Relaxed structures from a DFT study of phenol adsorbed on hydroxylated anatase TiO2(001), with 4.7 terminal OH per nm²

They can include metastable forms and reference structures, such as a clean host or a free molecule. Learned potentials proposed many of the starting structures, and made any amorphous part.

A slab (C6H18O79Ti36), relaxed in r2SCAN+rVV10 with the first 63 atoms held:
139
Lattice="11.3252 0 0 0 11.3252 0 0 0 33" pbc="T T F"
H 8.209 0.358 5
H 1.219 0.565 5.51
H 5.074 3.08 5.616
O 7.602 0.597 5.709
H 11.316 2.146 5.725
O 0.296 0.587 5.818
O 3.492 0.589 5.821
H 3.692 1.567 5.768
H 7.426 2.144 5.76
O 11.254 3.138 5.788
O 4.137 3.077 5.883
O 7.269 3.125 5.881
O 0.017 5.879 6.621
O 3.733 5.895 6.627
O 7.56 5.909 6.598
O 11.28 9.149 6.622
O 3.805 9.166 6.598
O 7.571 9.197 6.658
Ti 11.31 4.165 7.205
Ti 3.755 10.856 7.22
Ti 7.536 10.867 7.233
Ti 3.772 4.221 7.28
Ti 7.527 4.213 7.252
Ti 11.322 10.812 7.269
Ti -0.001 7.499 7.414
Ti 3.772 7.538 7.405
Ti 7.549 7.511 7.417
O 9.453 11.131 7.65
O 5.666 11.151 7.643
O 1.909 3.917 7.657
O 9.411 4.004 7.693
O 5.644 4.198 7.778
O 5.663 7.532 7.775
O 9.434 7.519 7.785
O 1.884 7.566 7.78
O 1.871 10.9 7.752
O 3.765 3.738 9.233
O 7.541 3.722 9.218
O 11.323 3.737 9.187
O 7.551 11.246 9.197
O 11.315 11.25 9.237
O 3.781 11.277 9.204
O 3.774 7.502 9.328
O 7.546 7.479 9.333
O 11.324 7.494 9.337
Ti 1.874 3.714 9.639
Ti 9.431 3.734 9.633
Ti 5.655 11.305 9.639
Ti 9.438 11.298 9.65
Ti 5.659 3.75 9.663
Ti 1.887 7.501 9.727
Ti 5.658 7.518 9.728
Ti 9.437 7.51 9.728
Ti 1.89 11.271 9.658
O 1.877 1.839 10.058
O 5.665 1.846 10.059
O 9.434 1.844 10.06
O 1.883 5.615 10.093
O 5.657 5.631 10.125
O 9.435 5.617 10.103
O 1.894 9.389 10.119
O 5.66 9.404 10.093
O 9.427 9.398 10.096
O 5.644 11.295 11.631
O 9.419 11.286 11.624
O 1.875 3.722 11.668
O 5.655 3.725 11.689
O 9.434 3.72 11.681
O 1.871 7.512 11.665
O 5.661 7.515 11.694
O 9.434 7.506 11.692
O 1.899 11.293 11.66
Ti 1.877 9.415 12.039
Ti 5.657 9.416 12.029
Ti 9.425 9.408 12.031
Ti 9.424 1.848 12.083
Ti 1.886 1.867 12.1
Ti 5.654 1.85 12.104
Ti 1.876 5.618 12.092
Ti 5.664 5.598 12.123
Ti 9.437 5.59 12.127
O 3.768 9.379 12.43
O 7.54 9.389 12.43
O 11.315 9.399 12.428
O 0 1.789 12.517
O 7.541 1.82 12.504
O 3.772 5.61 12.525
O 11.323 5.592 12.54
O 3.76 1.827 12.552
O 7.543 5.609 12.572
O 9.429 1.602 14.022
O 1.891 6.07 13.978
O 1.879 9.399 13.99
O 5.653 9.451 13.98
O 9.425 9.455 13.982
O 5.671 1.658 14.061
O 1.861 1.79 14.11
O 5.627 5.806 14.102
O 9.457 5.83 14.078
Ti 3.771 9.411 14.339
Ti 11.313 9.414 14.346
Ti 7.537 9.391 14.351
Ti 0.003 1.436 14.486
Ti 7.556 1.404 14.491
Ti 3.77 1.462 14.537
Ti 7.554 6.038 14.549
Ti 0.014 6.096 14.512
Ti 3.764 6.091 14.476
O 3.8 7.771 15.124
O 7.545 7.756 15.115
O 11.283 7.795 15.147
O 0.02 11.091 15.102
O 3.718 11.095 15.065
O 7.527 11.069 15.097
O 11.029 2.543 15.944
O 3.39 4.933 15.86
O 0.313 5.03 15.902
O 7.689 2.446 15.997
H 7.638 4.025 16.036
H 0.1 4.055 15.983
O 7.574 5.019 15.975
O 3.886 2.395 16.077
H 3.772 3.386 16.087
H 2.445 4.948 16.104
H 10.117 2.534 16.272
H 7.073 2.195 16.742
H 5.06 1.905 17.354
H 3.938 11.229 17.664
O 5.904 1.685 17.809
H 4.254 8.77 17.783
C 4.921 10.806 17.83
C 5.107 9.43 17.892
C 6.021 0.321 17.953
H 6.519 7.823 18.123
C 6.375 8.896 18.094
C 7.285 11.129 18.208
H 8.124 0.479 18.321
C 7.457 9.753 18.271
H 8.446 9.347 18.451

A slab (C6H18O79Ti36), relaxed in r2SCAN+rVV10 with the first 63 atoms held:
139
Lattice="11.3252 0 0 0 11.3252 0 0 0 33" pbc="T T F"
H 8.209 0.358 5
H 1.219 0.565 5.51
H 5.074 3.08 5.616
O 7.602 0.597 5.709
H 11.316 2.146 5.725
O 0.296 0.587 5.818
O 3.492 0.589 5.821
H 3.692 1.567 5.768
H 7.426 2.144 5.76
O 11.254 3.138 5.788
O 4.137 3.077 5.883
O 7.269 3.125 5.881
O 0.017 5.879 6.621
O 3.733 5.895 6.627
O 7.56 5.909 6.598
O 11.28 9.149 6.622
O 3.805 9.166 6.598
O 7.571 9.197 6.658
Ti 11.31 4.165 7.205
Ti 3.755 10.856 7.22
Ti 7.536 10.867 7.233
Ti 3.772 4.221 7.28
Ti 7.527 4.213 7.252
Ti 11.322 10.812 7.269
Ti -0.001 7.499 7.414
Ti 3.772 7.538 7.405
Ti 7.549 7.511 7.417
O 9.453 11.131 7.65
O 5.666 11.151 7.643
O 1.909 3.917 7.657
O 9.411 4.004 7.693
O 5.644 4.198 7.778
O 5.663 7.532 7.775
O 9.434 7.519 7.785
O 1.884 7.566 7.78
O 1.871 10.9 7.752
O 3.765 3.738 9.233
O 7.541 3.722 9.218
O 11.323 3.737 9.187
O 7.551 11.246 9.197
O 11.315 11.25 9.237
O 3.781 11.277 9.204
O 3.774 7.502 9.328
O 7.546 7.479 9.333
O 11.324 7.494 9.337
Ti 1.874 3.714 9.639
Ti 9.431 3.734 9.633
Ti 5.655 11.305 9.639
Ti 9.438 11.298 9.65
Ti 5.659 3.75 9.663
Ti 1.887 7.501 9.727
Ti 5.658 7.518 9.728
Ti 9.437 7.51 9.728
Ti 1.89 11.271 9.658
O 1.877 1.839 10.058
O 5.665 1.846 10.059
O 9.434 1.844 10.06
O 1.883 5.615 10.093
O 5.657 5.631 10.125
O 9.435 5.617 10.103
O 1.894 9.389 10.119
O 5.66 9.404 10.093
O 9.427 9.398 10.096
O 5.647 11.294 11.632
O 9.421 11.286 11.625
O 1.875 3.721 11.668
O 5.658 3.725 11.688
O 9.437 3.72 11.68
O 1.875 7.512 11.666
O 5.661 7.515 11.694
O 9.437 7.505 11.691
O 1.903 11.292 11.659
Ti 1.881 9.415 12.04
Ti 5.658 9.416 12.029
Ti 9.428 9.408 12.031
Ti 9.426 1.85 12.082
Ti 1.888 1.866 12.099
Ti 5.657 1.851 12.103
Ti 1.878 5.616 12.093
Ti 5.665 5.598 12.123
Ti 9.439 5.591 12.127
O 3.771 9.379 12.433
O 7.542 9.383 12.428
O 11.318 9.398 12.428
O 0.002 1.786 12.516
O 3.762 1.829 12.55
O 7.544 1.82 12.502
O -0.001 5.594 12.54
O 3.773 5.609 12.524
O 7.545 5.609 12.572
O 9.431 1.613 14.024
O 1.893 6.056 13.98
O 1.882 9.4 13.992
O 5.657 9.443 13.982
O 9.428 9.447 13.981
O 5.674 1.663 14.06
O 1.862 1.79 14.108
O 5.629 5.801 14.102
O 9.459 5.824 14.08
Ti 3.775 9.409 14.343
Ti 7.54 9.38 14.347
Ti 11.317 9.411 14.345
Ti 0.005 1.436 14.486
Ti 7.56 1.402 14.49
Ti 3.773 1.464 14.535
Ti 0.015 6.092 14.514
Ti 3.766 6.085 14.477
Ti 7.555 6.026 14.55
O 7.55 7.746 15.114
O 3.797 7.764 15.119
O 11.288 7.793 15.146
O 0.017 11.09 15.099
O 3.726 11.097 15.059
O 7.535 11.065 15.084
O 11.04 2.538 15.949
O 3.399 4.932 15.867
O 0.308 5.029 15.906
O 7.685 2.414 16.018
H 0.1 4.053 15.987
O 7.57 4.993 15.967
O 3.884 2.387 16.082
H 3.781 3.379 16.099
H 7.62 4 16.05
H 2.455 4.947 16.115
H 10.13 2.523 16.286
H 7.085 2.099 16.749
H 5.043 1.79 17.33
O 5.877 1.492 17.756
H 3.74 11.242 17.762
C 5.87 0.125 17.907
H 3.812 8.767 17.913
C 4.685 10.723 17.874
C 4.734 9.336 17.953
H 7.999 0.068 18.125
H 5.987 7.596 18.12
C 5.951 8.677 18.08
C 7.089 10.807 18.086
C 7.124 9.421 18.165
H 8.077 8.918 18.281

A slab (C6H18O79Ti36), relaxed in r2SCAN+rVV10 with the first 63 atoms held:
139
Lattice="11.3252 0 0 0 11.3252 0 0 0 33" pbc="T T F"
H 8.209 0.358 5
H 1.219 0.565 5.51
H 5.074 3.08 5.616
O 7.602 0.597 5.709
H 11.316 2.146 5.725
O 0.296 0.587 5.818
O 3.492 0.589 5.821
H 3.692 1.567 5.768
H 7.426 2.144 5.76
O 11.254 3.138 5.788
O 4.137 3.077 5.883
O 7.269 3.125 5.881
O 0.017 5.879 6.621
O 3.733 5.895 6.627
O 7.56 5.909 6.598
O 11.28 9.149 6.622
O 3.805 9.166 6.598
O 7.571 9.197 6.658
Ti 11.31 4.165 7.205
Ti 3.755 10.856 7.22
Ti 7.536 10.867 7.233
Ti 3.772 4.221 7.28
Ti 7.527 4.213 7.252
Ti 11.322 10.812 7.269
Ti -0.001 7.499 7.414
Ti 3.772 7.538 7.405
Ti 7.549 7.511 7.417
O 9.453 11.131 7.65
O 5.666 11.151 7.643
O 1.909 3.917 7.657
O 9.411 4.004 7.693
O 5.644 4.198 7.778
O 5.663 7.532 7.775
O 9.434 7.519 7.785
O 1.884 7.566 7.78
O 1.871 10.9 7.752
O 3.765 3.738 9.233
O 7.541 3.722 9.218
O 11.323 3.737 9.187
O 7.551 11.246 9.197
O 11.315 11.25 9.237
O 3.781 11.277 9.204
O 3.774 7.502 9.328
O 7.546 7.479 9.333
O 11.324 7.494 9.337
Ti 1.874 3.714 9.639
Ti 9.431 3.734 9.633
Ti 5.655 11.305 9.639
Ti 9.438 11.298 9.65
Ti 5.659 3.75 9.663
Ti 1.887 7.501 9.727
Ti 5.658 7.518 9.728
Ti 9.437 7.51 9.728
Ti 1.89 11.271 9.658
O 1.877 1.839 10.058
O 5.665 1.846 10.059
O 9.434 1.844 10.06
O 1.883 5.615 10.093
O 5.657 5.631 10.125
O 9.435 5.617 10.103
O 1.894 9.389 10.119
O 5.66 9.404 10.093
O 9.427 9.398 10.096
O 5.672 11.286 11.616
O 9.433 11.293 11.642
O 1.875 3.724 11.671
O 5.629 3.723 11.68
O 9.458 3.726 11.667
O 1.887 7.514 11.672
O 5.681 7.517 11.705
O 9.416 7.509 11.691
O 1.878 11.286 11.656
Ti 1.897 9.412 12.041
Ti 5.692 9.411 12.047
Ti 9.418 9.415 12.038
Ti 5.641 1.836 12.074
Ti 1.885 1.859 12.097
Ti 9.436 1.87 12.088
Ti 1.878 5.612 12.092
Ti 5.66 5.584 12.116
Ti 9.432 5.597 12.118
O 3.788 9.414 12.44
O 11.322 9.379 12.436
O 3.753 1.81 12.509
O 11.318 1.802 12.531
O 7.552 1.853 12.479
O 3.769 5.645 12.518
O 7.536 5.568 12.547
O 11.323 5.614 12.529
O 7.559 9.412 12.475
O 5.652 1.571 13.976
O 1.888 5.995 14
O 1.89 9.403 14.001
O 9.438 9.424 14.003
O 5.68 9.464 14.006
O 1.884 1.744 14.079
O 9.421 1.788 14.084
O 5.616 5.679 14.112
O 9.451 5.801 14.063
Ti 0.009 9.401 14.335
Ti 3.797 9.424 14.347
Ti 7.541 1.495 14.444
Ti 7.574 9.41 14.428
Ti 3.78 1.434 14.513
Ti 0.004 1.461 14.505
Ti 7.541 5.957 14.531
Ti 0.003 6.067 14.504
Ti 3.77 6.075 14.479
O 7.476 7.666 15
O 7.543 11.159 14.999
O 3.826 7.758 15.099
O 11.284 7.772 15.135
O 3.745 11.069 15.134
O 11.317 11.114 15.05
O 4.025 2.475 15.934
O 7.17 2.522 15.945
O 0.214 5.018 15.92
O 3.405 4.967 15.916
H 3.826 3.455 15.996
O 7.63 5.055 16.049
O 0.003 2.461 16.059
H 0.077 4.038 16.06
H 7.554 4.068 16.131
H 6.22 2.542 16.161
H 2.463 4.962 16.159
O 8.238 9.293 16.725
H 8.49 8.359 16.755
H 11.041 1.999 16.861
C 9.143 10.077 17.411
H 7.777 0.401 17.466
H 10.669 8.565 17.509
C 8.764 0.048 17.73
C 10.395 9.584 17.762
C 9.668 0.869 18.393
C 11.291 10.418 18.418
C 10.937 0.401 18.73
H 9.367 1.877 18.656
H 0.946 10.04 18.685
H 0.312 1.042 19.252

A slab (C6H18O79Ti36), relaxed in r2SCAN+rVV10 with the first 63 atoms held:
139
Lattice="11.3252 0 0 0 11.3252 0 0 0 33" pbc="T T F"
H 8.209 0.358 5
H 1.219 0.565 5.51
H 5.074 3.08 5.616
O 7.602 0.597 5.709
H 11.316 2.146 5.725
O 0.296 0.587 5.818
O 3.492 0.589 5.821
H 3.692 1.567 5.768
H 7.426 2.144 5.76
O 11.254 3.138 5.788
O 4.137 3.077 5.883
O 7.269 3.125 5.881
O 0.017 5.879 6.621
O 3.733 5.895 6.627
O 7.56 5.909 6.598
O 11.28 9.149 6.622
O 3.805 9.166 6.598
O 7.571 9.197 6.658
Ti 11.31 4.165 7.205
Ti 3.755 10.856 7.22
Ti 7.536 10.867 7.233
Ti 3.772 4.221 7.28
Ti 7.527 4.213 7.252
Ti 11.322 10.812 7.269
Ti -0.001 7.499 7.414
Ti 3.772 7.538 7.405
Ti 7.549 7.511 7.417
O 9.453 11.131 7.65
O 5.666 11.151 7.643
O 1.909 3.917 7.657
O 9.411 4.004 7.693
O 5.644 4.198 7.778
O 5.663 7.532 7.775
O 9.434 7.519 7.785
O 1.884 7.566 7.78
O 1.871 10.9 7.752
O 3.765 3.738 9.233
O 7.541 3.722 9.218
O 11.323 3.737 9.187
O 7.551 11.246 9.197
O 11.315 11.25 9.237
O 3.781 11.277 9.204
O 3.774 7.502 9.328
O 7.546 7.479 9.333
O 11.324 7.494 9.337
Ti 1.874 3.714 9.639
Ti 9.431 3.734 9.633
Ti 5.655 11.305 9.639
Ti 9.438 11.298 9.65
Ti 5.659 3.75 9.663
Ti 1.887 7.501 9.727
Ti 5.658 7.518 9.728
Ti 9.437 7.51 9.728
Ti 1.89 11.271 9.658
O 1.877 1.839 10.058
O 5.665 1.846 10.059
O 9.434 1.844 10.06
O 1.883 5.615 10.093
O 5.657 5.631 10.125
O 9.435 5.617 10.103
O 1.894 9.389 10.119
O 5.66 9.404 10.093
O 9.427 9.398 10.096
O 5.641 11.29 11.621
O 9.45 11.294 11.638
O 1.876 3.721 11.671
O 5.678 3.723 11.689
O 9.414 3.725 11.675
O 1.877 7.508 11.67
O 5.663 7.516 11.697
O 9.434 7.509 11.687
O 1.882 11.288 11.656
Ti 1.878 9.41 12.038
Ti 5.659 9.412 12.03
Ti 9.436 9.416 12.03
Ti 5.657 1.841 12.088
Ti 1.881 1.858 12.105
Ti 9.434 1.868 12.09
Ti 1.874 5.609 12.096
Ti 5.672 5.593 12.122
Ti 9.431 5.603 12.125
O 3.767 9.383 12.432
O 7.547 9.406 12.417
O 11.323 9.376 12.437
O 3.769 1.834 12.519
O 7.554 1.783 12.512
O 11.31 1.825 12.532
O 3.777 5.612 12.525
O 11.319 5.588 12.538
O 7.541 5.627 12.571
O 5.666 1.599 14.021
O 1.892 6.018 13.993
O 1.883 9.406 14
O 9.432 9.436 13.979
O 5.659 9.456 13.975
O 1.886 1.697 14.069
O 9.416 1.757 14.097
O 5.635 5.771 14.112
O 9.448 5.859 14.065
Ti 3.767 9.399 14.341
Ti 7.546 9.407 14.335
Ti 11.321 9.399 14.355
Ti 3.781 1.429 14.499
Ti 7.554 1.419 14.492
Ti 11.309 1.453 14.515
Ti 0.004 6.077 14.513
Ti 3.774 6.07 14.471
Ti 7.557 6.058 14.559
O 3.823 7.75 15.106
O 7.527 7.78 15.121
O 11.289 7.777 15.142
O 3.77 11.077 15.075
O 7.562 11.074 15.11
O 11.315 11.101 15.063
O 3.423 4.914 15.874
O 0.219 5.006 15.904
O 3.911 2.378 16.043
O 0.038 2.459 16.039
O 7.294 2.499 15.966
H 3.802 3.373 16.048
H 0.079 4.019 16.02
O 7.615 5.062 15.999
H 7.598 4.07 16.074
H 2.483 4.935 16.128
H 6.393 2.462 16.325
H 0.656 2.129 16.742
H 2.745 1.701 17.304
O 1.889 1.46 17.719
H 3.912 11.06 17.782
C 1.801 0.098 17.896
C 2.931 10.613 17.892
H 3.66 8.599 17.98
C 2.782 9.235 18
H 10.996 0.2 18.081
C 1.519 8.669 18.129
C 0.537 10.874 18.07
H 1.403 7.595 18.195
C 0.401 9.496 18.179
H 10.739 9.065 18.294
